Relaxed crystal structures

Bi4Se3 (R-3m), relaxed in r2SCAN:
{"group": "R-3m", "cell": {"a": 4.28, "c": 42.007}, "sites": [["Se", "3a", 0, 0, 0], ["Bi", "6c", 0, 0, 0.2888], ["Se", "6c", 0, 0, 0.4136], ["Bi", "6c", 0, 0, 0.1462]]}

Bi4Se3 (R-3m), relaxed in PBEsol:
{"group": "R-3m", "cell": {"a": 4.262, "c": 39.495}, "sites": [["Se", "3a", 0, 0, 0], ["Bi", "6c", 0, 0, 0.2872], ["Se", "6c", 0, 0, 0.418], ["Bi", "6c", 0, 0, 0.1445]]}

NiBi2Se (R-3m), relaxed in r2SCAN:
{"group": "R-3m", "cell": {"a": 4.072, "c": 62.428}, "sites": [["Se", "3a", 0, 0, 0], ["Bi", "6c", 0, 0, 0.365], ["Se", "6c", 0, 0, 0.2757], ["Bi", "6c", 0, 0, 0.1032], ["Ni", "6c", 0, 0, 0.4579], ["Bi", "6c", 0, 0, 0.189], ["Ni", "3b", 0, 0, 0.5]]}

Bi4Ni3Se3 (R-3m), relaxed in r2SCAN:
{"group": "R-3m", "cell": {"a": 4.399, "c": 42.286}, "sites": [["Se", "3a", 0, 0, 0], ["Bi", "6c", 0, 0, 0.3754], ["Se", "6c", 0, 0, 0.2562], ["Ni", "6c", 0, 0, 0.1985], ["Bi", "6c", 0, 0, 0.1357], ["Ni", "3b", 0, 0, 0.5]]}

BiNiSe2 (P4/nmm), relaxed in r2SCAN:
{"group": "P4/nmm", "origin": 2, "cell": {"a": 4.113, "c": 11.573}, "sites": [["Ni", "2a", 0.75, 0.25, 0], ["Se", "2c", 0.25, 0.25, 0.1015], ["Bi", "2c", 0.25, 0.25, 0.3491], ["Se", "2c", 0.25, 0.25, 0.6301]]}

NiBi2Se (R-3m), relaxed in PBEsol:
{"group": "R-3m", "cell": {"a": 4.042, "c": 60.133}, "sites": [["Se", "3a", 0, 0, 0], ["Bi", "6c", 0, 0, 0.3659], ["Se", "6c", 0, 0, 0.2733], ["Bi", "6c", 0, 0, 0.101], ["Ni", "6c", 0, 0, 0.4568], ["Bi", "6c", 0, 0, 0.1894], ["Ni", "3b", 0, 0, 0.5]]}

BiNi3Se6 (R-3), relaxed in r2SCAN:
{"group": "R-3", "cell": {"a": 6.219, "c": 20.503}, "sites": [["Bi", "3a", 0, 0, 0], ["Ni", "3b", 0, 0, 0.5], ["Ni", "6c", 0, 0, 0.1694], ["Se", "18f", 0.3276, 0.0004, 0.1045]]}
